Relaxed crystal structures

ScGeO (P4/nmm), relaxed in r2SCAN+rVV10:
{"group": "P4/nmm", "origin": 2, "cell": {"a": 3.701, "c": 6.783}, "sites": [["Sc", "2c", 0.25, 0.25, 0.3591], ["Ge", "2a", 0.75, 0.25, 0], ["O", "2b", 0.75, 0.25, 0.5]]}

Er2CoGe6 (Amm2), relaxed in r2SCAN+rVV10:
{"group": "Amm2", "cell": {"a": 3.993, "b": 3.924, "c": 21.229}, "sites": [["Er", "2a", 0, 0, 0], ["Er", "2a", 0, 0, 0.3357], ["Co", "2b", 0.5, 0, 0.5581], ["Ge", "2a", 0, 0, 0.6131], ["Ge", "2a", 0, 0, 0.73], ["Ge", "2b", 0.5, 0, 0.114], ["Ge", "2b", 0.5, 0, 0.2316], ["Ge", "2b", 0.5, 0, 0.452], ["Ge", "2b", 0.5, 0, 0.8772]]}

Er2CoGe6 (Cmce), relaxed in r2SCAN+rVV10:
{"group": "Cmce", "cell": {"a": 7.894, "b": 7.809, "c": 21.343}, "sites": [["Er", "16g", 0.2497, 0.3759, 0.0837], ["Co", "8f", 0, 0.1248, 0.1397], ["Ge", "16g", 0.2668, 0.1251, 0.1919], ["Ge", "8f", 0, 0.1219, 0.461], ["Ge", "8f", 0, 0.1259, 0.0343], ["Ge", "8f", 0, 0.3573, 0.3086], ["Ge", "8f", 0, 0.3922, 0.1919]]}

HfVGe (P4/nmm), relaxed in r2SCAN+rVV10:
{"group": "P4/nmm", "origin": 2, "cell": {"a": 3.676, "c": 7.242}, "sites": [["Hf", "2c", 0.25, 0.25, 0.3623], ["V", "2a", 0.75, 0.25, 0], ["Ge", "2c", 0.25, 0.25, 0.7501]]}

HfVGe (P4/nmm), relaxed in PBEsol:
{"group": "P4/nmm", "origin": 2, "cell": {"a": 3.657, "c": 7.208}, "sites": [["Hf", "2c", 0.25, 0.25, 0.3621], ["V", "2a", 0.75, 0.25, 0], ["Ge", "2c", 0.25, 0.25, 0.7507]]}

WAlGe (P3212), relaxed in r2SCAN+rVV10:
{"group": "P3_212", "cell": {"a": 4.805, "c": 6.663}, "sites": [["W", "3a", 0.163, 0.837, "2/3"], ["Al", "3a", 0.5005, 0.4995, "2/3"], ["Ge", "3a", 0.827, 0.173, "2/3"]]}

YNiGa3Ge (I4mm), relaxed in r2SCAN+rVV10:
{"group": "I4mm", "cell": {"a": 4.154, "c": 23.823}, "sites": [["Y", "2a", 0, 0, 0], ["Y", "2a", 0, 0, 0.2982], ["Ni", "2a", 0, 0, 0.1436], ["Ni", "2a", 0, 0, 0.8611], ["Ga", "4b", 0, 0.5, 0.0897], ["Ga", "4b", 0, 0.5, 0.1978], ["Ga", "4b", 0, 0.5, 0.4037], ["Ge", "2a", 0, 0, 0.4949], ["Ge", "2a", 0, 0, 0.7671]]}
